Relaxed surfaces of MnTiO4 (P21/c)

Miller indices refer to the conventional cell with roughly a = 5.4 Å, b = 4.5 Å, c = 5.4 Å, beta = 113.9°. A slab's termination, or an adsorbate's site, needn't be the most stable one. Unless it was free, the lattice is the bulk crystal's, which may come from another functional.

A (11-1) slab (12 Mn, 48 O and 12 Ti atoms), relaxed in r2SCAN+U:
72
Lattice="6.997 0 0 -2.1211 10.6467 0 0 0 23.5885" pbc="T T F"
O 3.516 0.075 6.138
O 4.659 2.566 6.09
O -1.045 5.395 6.142
O 0.1 7.884 6.093
O 0.121 3.144 7.04
O 2.555 8.461 7.007
O 3.485 4.751 7.102
O -1.07 10.08 7.093
O 5.858 0.52 7.212
O 2.359 2.149 7.233
Ti 5.374 4.123 7.243
O 1.296 5.833 7.218
Mn 3.044 6.626 7.247
O 4.796 7.47 7.214
Ti 0.814 9.442 7.223
Mn 0.608 1.307 7.287
Mn 4.118 1.344 7.358
Mn -0.445 6.66 7.363
Ti 1.785 3.956 7.499
Ti 4.225 9.283 7.462
O 3.521 0.01 8.586
O 4.712 2.645 8.617
O -1.041 5.335 8.593
O 0.158 7.967 8.624
O 1.729 3.959 9.333
O 3.056 6.676 9.343
O 4.172 9.289 9.282
O 0.622 1.362 9.366
O 4.156 4.473 10.51
Ti 2.448 5.385 10.487
O 5.373 7.211 10.544
O -0.395 9.792 10.508
O 5.212 0.842 10.584
O 2.927 1.88 10.551
Mn 1.176 2.626 10.561
Mn 4.685 2.656 10.563
O -0.552 3.426 10.571
Ti 5.915 5.317 10.639
O 0.663 6.159 10.592
Mn 0.127 7.977 10.561
Mn 3.64 8.001 10.568
O 1.888 8.757 10.566
Ti 1.349 10.639 10.589
Ti 4.84 10.629 10.559
O 0.64 1.334 11.826
O 1.776 3.967 11.842
O 3.084 6.688 11.808
O 4.204 9.298 11.757
O 4.678 2.663 12.471
O 5.845 5.312 12.515
O 0.096 7.983 12.493
O 1.303 10.638 12.516
Ti 0.593 1.333 13.646
Mn 1.79 3.999 13.626
Ti 2.994 6.693 13.63
Mn 5.284 4.003 13.747
O 0.066 3.206 13.843
Mn 0.681 9.269 13.794
Mn 4.197 9.327 13.843
Ti 4.011 1.206 13.88
O 3.499 4.762 13.851
O 1.32 5.765 13.922
O 2.45 8.496 13.881
O -1.05 10.134 13.892
O 5.888 0.574 14.027
O 2.275 2.222 14.02
Ti -0.523 6.649 13.997
O 4.643 7.481 14.045
O 4.756 2.754 14.999
O 5.822 5.252 14.963
O 0.151 8.011 14.983
O 1.28 10.597 14.971

A (11-1) slab with H added as an adsorbate (1 H, 12 Mn, 48 O and 12 Ti atoms, net moment 1 μB), relaxed in r2SCAN+U with the first 24 atoms held:
73
Lattice="6.997 0 0 -2.1211 10.6467 0 0 0 23.5885" pbc="T T F"
O 3.516 0.075 6.138
O 4.659 2.566 6.09
O -1.045 5.395 6.142
O 0.1 7.884 6.093
O 0.121 3.144 7.04
O 2.555 8.461 7.007
O 3.485 4.751 7.102
O -1.07 10.08 7.093
O 5.858 0.52 7.212
O 2.359 2.149 7.233
Ti 5.374 4.123 7.243
O 1.296 5.833 7.218
Mn 3.044 6.626 7.247
O 4.796 7.47 7.214
Ti 0.814 9.442 7.223
Mn 0.608 1.307 7.287
Mn 4.118 1.344 7.358
Mn -0.445 6.66 7.363
Ti 1.785 3.956 7.499
Ti 4.225 9.283 7.462
O 3.521 0.01 8.586
O 4.712 2.645 8.617
O -1.041 5.335 8.593
O 0.158 7.967 8.624
O 1.735 3.958 9.331
O 3.064 6.672 9.337
O 4.176 9.288 9.28
O 0.631 1.36 9.362
O 4.167 4.468 10.512
Ti 2.464 5.382 10.483
O 5.383 7.208 10.544
O -0.384 9.789 10.511
O 5.221 0.839 10.585
O 2.936 1.88 10.556
Mn 1.184 2.623 10.559
Mn 4.695 2.651 10.567
O -0.543 3.423 10.569
Ti 5.929 5.319 10.628
O 0.673 6.156 10.59
Mn 0.138 7.975 10.562
Mn 3.648 7.998 10.564
O 1.897 8.756 10.567
Ti 1.355 10.639 10.6
Ti 4.85 10.628 10.557
O 4.217 9.289 11.747
O 0.648 1.331 11.817
O 1.79 3.962 11.834
O 3.094 6.683 11.804
O 3.43 0.003 12.528
O 4.689 2.666 12.485
O 5.856 5.323 12.513
O 0.105 7.984 12.498
Ti 0.573 1.331 13.64
Mn 1.797 3.987 13.616
Ti 3.001 6.689 13.626
Mn 5.302 4.021 13.726
O 0.072 3.218 13.813
Mn 0.693 9.273 13.802
Mn 4.216 9.313 13.833
Ti 4.018 1.214 13.907
O 3.51 4.762 13.86
O 1.329 5.76 13.925
O 2.458 8.49 13.878
O -1.033 10.134 13.89
O 5.891 0.538 13.978
O 2.26 2.216 14.029
Ti -0.507 6.649 13.999
O 4.654 7.471 14.046
O 4.772 2.719 15.048
O 5.828 5.25 14.969
O 0.16 8.01 14.988
O 1.294 10.6 14.995
H 4.261 3.157 15.737

A (11-1) slab with H added as an adsorbate (1 H, 12 Mn, 48 O and 12 Ti atoms, net moment 1 μB), relaxed in r2SCAN+U with the first 24 atoms held:
73
Lattice="6.997 0 0 -2.1211 10.6467 0 0 0 23.5885" pbc="T T F"
O 3.516 0.075 6.138
O 4.659 2.566 6.09
O -1.045 5.395 6.142
O 0.1 7.884 6.093
O 0.121 3.144 7.04
O 2.555 8.461 7.007
O 3.485 4.751 7.102
O -1.07 10.08 7.093
O 5.858 0.52 7.212
O 2.359 2.149 7.233
Ti 5.374 4.123 7.243
O 1.296 5.833 7.218
Mn 3.044 6.626 7.247
O 4.796 7.47 7.214
Ti 0.814 9.442 7.223
Mn 0.608 1.307 7.287
Mn 4.118 1.344 7.358
Mn -0.445 6.66 7.363
Ti 1.785 3.956 7.499
Ti 4.225 9.283 7.462
O 3.521 0.01 8.586
O 4.712 2.645 8.617
O -1.041 5.335 8.593
O 0.158 7.967 8.624
O 1.737 3.957 9.332
O 3.062 6.665 9.336
O 4.177 9.286 9.278
O 0.629 1.362 9.36
O 4.165 4.471 10.525
Ti 2.45 5.381 10.483
O 5.38 7.206 10.548
O -0.388 9.79 10.517
O 5.219 0.843 10.576
O 2.934 1.88 10.561
Mn 1.182 2.624 10.56
Mn 4.69 2.649 10.556
O -0.548 3.428 10.566
Ti 5.921 5.315 10.612
O 0.668 6.156 10.589
Mn 0.136 7.979 10.572
Mn 3.644 7.999 10.557
O 1.893 8.75 10.555
Ti 1.36 10.636 10.627
Ti 4.85 10.63 10.554
O 4.207 9.288 11.74
O 0.631 1.337 11.808
O 1.772 3.97 11.841
O 3.085 6.688 11.8
O 4.694 2.644 12.486
O 5.876 5.322 12.522
O 0.127 7.988 12.504
O 1.338 10.623 12.526
Ti 0.579 1.328 13.633
Mn 1.793 3.974 13.626
Ti 3.017 6.669 13.615
O 0.074 3.204 13.843
Mn 5.267 3.943 13.775
O 3.503 4.758 13.832
Mn 0.746 9.347 13.754
Mn 4.246 9.3 13.814
Ti -0.545 6.527 13.921
O 2.478 8.481 13.912
O -0.999 10.135 13.855
O 5.923 0.496 13.992
Ti 4.095 1.328 13.999
O 2.258 2.212 13.974
O 1.329 5.778 13.951
O 4.684 7.45 14.029
O 4.751 2.703 14.981
O 5.848 5.252 14.982
O 1.301 10.592 14.982
O 0.133 8.052 15.057
H 0.675 8.039 15.851

A (11-1) slab with H added as an adsorbate (1 H, 12 Mn, 48 O and 12 Ti atoms, net moment 1 μB), relaxed in r2SCAN+U with the first 24 atoms held:
73
Lattice="6.997 0 0 -2.1211 10.6467 0 0 0 23.5885" pbc="T T F"
O 3.516 0.075 6.138
O 4.659 2.566 6.09
O -1.045 5.395 6.142
O 0.1 7.884 6.093
O 0.121 3.144 7.04
O 2.555 8.461 7.007
O 3.485 4.751 7.102
O -1.07 10.08 7.093
O 5.858 0.52 7.212
O 2.359 2.149 7.233
Ti 5.374 4.123 7.243
O 1.296 5.833 7.218
Mn 3.044 6.626 7.247
O 4.796 7.47 7.214
Ti 0.814 9.442 7.223
Mn 0.608 1.307 7.287
Mn 4.118 1.344 7.358
Mn -0.445 6.66 7.363
Ti 1.785 3.956 7.499
Ti 4.225 9.283 7.462
O 3.521 0.01 8.586
O 4.712 2.645 8.617
O -1.041 5.335 8.593
O 0.158 7.967 8.624
O 1.734 3.96 9.304
O 3.048 6.67 9.347
O 4.175 9.287 9.281
O 0.616 1.34 9.36
Ti 6.97 0.003 10.547
Mn 4.692 2.661 10.54
O 4.172 4.474 10.514
Ti 2.423 5.332 10.544
Mn 0.128 7.975 10.516
O -0.386 9.793 10.521
O 5.21 0.849 10.602
O 2.939 1.882 10.56
Mn 1.193 2.661 10.569
O -0.554 3.431 10.566
Ti 5.916 5.316 10.647
O 0.65 6.173 10.597
O 5.376 7.206 10.556
Mn 3.629 7.984 10.553
O 1.88 8.757 10.566
Ti 1.349 10.642 10.586
O 1.761 3.974 11.75
O 0.646 1.354 11.832
O 3.075 6.682 11.819
O 4.201 9.299 11.752
O 4.683 2.685 12.507
O 0.112 7.98 12.519
O 1.316 10.644 12.548
O 5.865 5.292 12.558
Ti 0.601 1.343 13.648
Ti 3.022 6.676 13.639
Mn 5.265 3.965 13.735
Mn 1.789 4.002 13.8
Mn 0.717 9.307 13.823
Mn 4.213 9.327 13.812
Ti 4.012 1.198 13.916
O 0.025 3.178 13.939
O 3.545 4.797 13.882
Ti -0.441 6.78 13.913
O 2.474 8.506 13.901
O -1.034 10.134 13.895
O 5.886 0.562 14.029
O 1.329 5.836 14.033
O 4.686 7.471 14.034
O 2.274 2.172 14.091
O 4.746 2.757 15.03
O 0.149 8.042 15.018
O 1.304 10.58 15.018
O 5.826 5.269 15.083
H -0.578 4.86 15.723

A (11-1) slab with H added as an adsorbate (1 H, 12 Mn, 48 O and 12 Ti atoms, net moment 1 μB), relaxed in r2SCAN+U with the first 24 atoms held:
73
Lattice="6.997 0 0 -2.1211 10.6467 0 0 0 23.5885" pbc="T T F"
O 3.516 0.075 6.138
O 4.659 2.566 6.09
O -1.045 5.395 6.142
O 0.1 7.884 6.093
O 0.121 3.144 7.04
O 2.555 8.461 7.007
O 3.485 4.751 7.102
O -1.07 10.08 7.093
O 5.858 0.52 7.212
O 2.359 2.149 7.233
Ti 5.374 4.123 7.243
O 1.296 5.833 7.218
Mn 3.044 6.626 7.247
O 4.796 7.47 7.214
Ti 0.814 9.442 7.223
Mn 0.608 1.307 7.287
Mn 4.118 1.344 7.358
Mn -0.445 6.66 7.363
Ti 1.785 3.956 7.499
Ti 4.225 9.283 7.462
O 3.521 0.01 8.586
O 4.712 2.645 8.617
O -1.041 5.335 8.593
O 0.158 7.967 8.624
O 1.736 3.961 9.305
O 3.052 6.665 9.348
O 4.175 9.285 9.278
O 0.615 1.342 9.358
Ti 6.969 0.001 10.546
O 2.94 1.879 10.547
Mn 4.69 2.654 10.501
O 4.174 4.464 10.522
Mn 0.128 7.974 10.546
Mn 3.635 7.977 10.549
O -0.385 9.795 10.521
O 5.206 0.846 10.585
Mn 1.191 2.66 10.565
O -0.559 3.426 10.565
Ti 2.416 5.333 10.558
O 0.652 6.172 10.602
O 5.377 7.205 10.556
O 1.883 8.759 10.568
Ti 1.346 10.627 10.558
Ti 5.912 5.317 10.671
O 4.199 9.302 11.743
O 0.64 1.355 11.831
O 1.766 3.968 11.753
O 3.085 6.682 11.818
O 3.434 0.005 12.547
O 4.684 2.658 12.509
O 0.108 7.99 12.522
O 5.885 5.31 12.568
Ti 0.615 1.349 13.649
Ti 3.022 6.678 13.644
Ti 4.086 1.338 13.683
Mn 1.806 4.008 13.826
Mn 5.32 4.043 13.848
Mn 0.681 9.256 13.792
Mn 4.207 9.327 13.799
O 0.05 3.168 13.946
O 3.558 4.811 13.919
O 2.461 8.515 13.916
O -1.042 10.135 13.883
O 5.867 0.571 14.021
O 2.311 2.156 14.035
O 1.351 5.84 14.008
Ti -0.483 6.668 14.03
O 4.671 7.496 14.062
O 5.878 5.27 15.032
O 0.157 8.057 15.02
O 4.737 2.758 15.055
O 1.264 10.605 15.069
H 1.793 10.207 15.768

A (11-1) slab with H added as an adsorbate (1 H, 12 Mn, 48 O and 12 Ti atoms, net moment 1 μB), relaxed in r2SCAN+U with the first 24 atoms held:
73
Lattice="6.997 0 0 -2.1211 10.6467 0 0 0 23.5885" pbc="T T F"
O 3.516 0.075 6.138
O 4.659 2.566 6.09
O -1.045 5.395 6.142
O 0.1 7.884 6.093
O 0.121 3.144 7.04
O 2.555 8.461 7.007
O 3.485 4.751 7.102
O -1.07 10.08 7.093
O 5.858 0.52 7.212
O 2.359 2.149 7.233
Ti 5.374 4.123 7.243
O 1.296 5.833 7.218
Mn 3.044 6.626 7.247
O 4.796 7.47 7.214
Ti 0.814 9.442 7.223
Mn 0.608 1.307 7.287
Mn 4.118 1.344 7.358
Mn -0.445 6.66 7.363
Ti 1.785 3.956 7.499
Ti 4.225 9.283 7.462
O 3.521 0.01 8.586
O 4.712 2.645 8.617
O -1.041 5.335 8.593
O 0.158 7.967 8.624
O 1.738 3.957 9.33
O 3.06 6.673 9.337
O 4.179 9.286 9.279
O 0.628 1.36 9.359
Mn 4.69 2.652 10.534
O 4.159 4.47 10.516
Ti 2.453 5.384 10.477
O 5.382 7.213 10.544
Mn 0.135 7.975 10.516
O -0.388 9.787 10.514
O 5.219 0.847 10.576
O 2.934 1.883 10.559
Mn 1.18 2.624 10.555
O -0.551 3.422 10.563
O 0.668 6.162 10.58
Mn 3.645 8.001 10.562
O 1.89 8.749 10.557
Ti 4.844 10.63 10.552
Ti 5.919 5.314 10.673
Ti 1.355 10.639 10.664
O 4.208 9.293 11.746
O 0.637 1.334 11.812
O 1.759 3.974 11.831
O 3.084 6.689 11.804
O 4.695 2.657 12.485
O 5.86 5.321 12.53
O 0.127 7.982 12.504
O 1.338 10.639 12.541
Ti 0.591 1.32 13.635
Mn 1.779 3.984 13.612
Ti 3.031 6.671 13.624
Mn 5.255 3.942 13.732
O 3.499 4.76 13.808
Mn 0.756 9.343 13.828
Mn 4.24 9.31 13.83
O 0.066 3.217 13.861
Ti -0.423 6.781 13.89
O 2.488 8.489 13.907
O -1.001 10.14 13.89
O 5.92 0.511 13.99
Ti 4.093 1.335 14.005
O 2.254 2.224 13.977
O 1.323 5.776 13.958
O 4.692 7.453 14.016
O 4.757 2.727 14.976
O 5.795 5.27 15.046
O 0.174 8.026 15
O 1.31 10.618 15.007
H -0.775 4.853 15.799

A (11-1) slab with H added as an adsorbate (1 H, 12 Mn, 48 O and 12 Ti atoms, net moment 1 μB), relaxed in r2SCAN+U with the first 24 atoms held:
73
Lattice="6.997 0 0 -2.1211 10.6467 0 0 0 23.5885" pbc="T T F"
O 3.516 0.075 6.138
O 4.659 2.566 6.09
O -1.045 5.395 6.142
O 0.1 7.884 6.093
O 0.121 3.144 7.04
O 2.555 8.461 7.007
O 3.485 4.751 7.102
O -1.07 10.08 7.093
O 5.858 0.52 7.212
O 2.359 2.149 7.233
Ti 5.374 4.123 7.243
O 1.296 5.833 7.218
Mn 3.044 6.626 7.247
O 4.796 7.47 7.214
Ti 0.814 9.442 7.223
Mn 0.608 1.307 7.287
Mn 4.118 1.344 7.358
Mn -0.445 6.66 7.363
Ti 1.785 3.956 7.499
Ti 4.225 9.283 7.462
O 3.521 0.01 8.586
O 4.712 2.645 8.617
O -1.041 5.335 8.593
O 0.158 7.967 8.624
O 1.737 3.958 9.332
O 3.06 6.671 9.337
O 4.178 9.286 9.277
O 0.625 1.366 9.359
Mn 4.689 2.649 10.513
O 4.162 4.467 10.516
Ti 2.448 5.386 10.483
O 5.38 7.212 10.544
Mn 0.135 7.979 10.537
O -0.391 9.791 10.51
Ti 4.848 10.63 10.543
O 5.219 0.848 10.572
O 2.935 1.886 10.556
Mn 1.178 2.628 10.559
O -0.553 3.422 10.565
O 0.668 6.161 10.584
Mn 3.642 7.999 10.559
O 1.89 8.75 10.557
Ti 5.915 5.321 10.666
Ti 1.354 10.636 10.675
O 4.201 9.297 11.738
O 0.632 1.336 11.812
O 1.771 3.971 11.839
O 3.089 6.688 11.802
O 4.696 2.654 12.492
O 5.869 5.329 12.53
O 0.117 7.988 12.499
O 1.32 10.632 12.543
Ti 0.604 1.318 13.633
Mn 1.787 3.991 13.624
Ti 3.015 6.669 13.623
Mn 5.304 4.022 13.805
O 3.511 4.775 13.839
Mn 0.701 9.257 13.755
Mn 4.217 9.311 13.803
Ti 4.158 1.467 13.888
O 0.083 3.214 13.857
O 1.328 5.767 13.93
O 2.462 8.493 13.901
O -1.023 10.125 13.857
O 5.906 0.521 14.007
O 2.271 2.206 13.959
Ti -0.503 6.649 14.012
O 4.66 7.473 14.035
O 4.749 2.721 14.992
O 5.842 5.271 15.003
O 0.169 8.03 14.987
O 1.26 10.614 15.047
H 1.615 10.246 15.86

A (11-1) slab (12 Mn, 48 O and 12 Ti atoms), relaxed in r2SCAN+U with the first 24 atoms held:
72
Lattice="6.997 0 0 -2.1211 10.6467 0 0 0 23.5885" pbc="T T F"
O 3.516 0.075 6.138
O 4.659 2.566 6.09
O -1.045 5.395 6.142
O 0.1 7.884 6.093
O 0.121 3.144 7.04
O 2.555 8.461 7.007
O 3.485 4.751 7.102
O -1.07 10.08 7.093
O 5.858 0.52 7.212
O 2.359 2.149 7.233
Ti 5.374 4.123 7.243
O 1.296 5.833 7.218
Mn 3.044 6.626 7.247
O 4.796 7.47 7.214
Ti 0.814 9.442 7.223
Mn 0.608 1.307 7.287
Mn 4.118 1.344 7.358
Mn -0.445 6.66 7.363
Ti 1.785 3.956 7.499
Ti 4.225 9.283 7.462
O 3.521 0.01 8.586
O 4.712 2.645 8.617
O -1.041 5.335 8.593
O 0.158 7.967 8.624
O 1.736 3.957 9.333
O 3.06 6.674 9.341
O 4.176 9.287 9.282
O 0.628 1.36 9.364
Mn 4.688 2.653 10.539
O 4.157 4.47 10.511
Ti 2.451 5.384 10.48
O 5.38 7.215 10.539
Mn 0.133 7.977 10.511
O -0.39 9.789 10.51
O 5.22 0.847 10.58
O 2.933 1.886 10.561
Mn 1.18 2.625 10.56
O -0.551 3.421 10.562
O 0.669 6.164 10.577
Mn 3.644 8.002 10.566
O 1.89 8.751 10.559
Ti 4.842 10.631 10.556
Ti 5.918 5.312 10.663
Ti 1.353 10.639 10.663
O 0.633 1.336 11.819
O 1.763 3.975 11.843
O 3.08 6.689 11.814
O 4.214 9.287 11.756
O 3.453 0 12.536
O 4.693 2.673 12.485
O 5.86 5.322 12.511
O 0.12 7.991 12.49
Ti 0.58 1.32 13.642
Mn 1.771 3.981 13.625
Ti 2.997 6.675 13.632
Mn 5.257 3.966 13.747
O 3.494 4.777 13.837
Mn 4.243 9.301 13.843
Mn 0.753 9.356 13.827
O 0.061 3.226 13.86
Ti -0.431 6.797 13.865
O 2.49 8.498 13.907
O -1.008 10.142 13.891
O 5.914 0.504 13.989
Ti 4.091 1.344 13.999
O 2.246 2.226 13.977
O 1.294 5.772 13.964
O 4.68 7.414 14.061
O 4.748 2.73 14.965
O 5.814 5.225 15.008
O 0.168 8.037 14.983
O 1.302 10.624 15.002
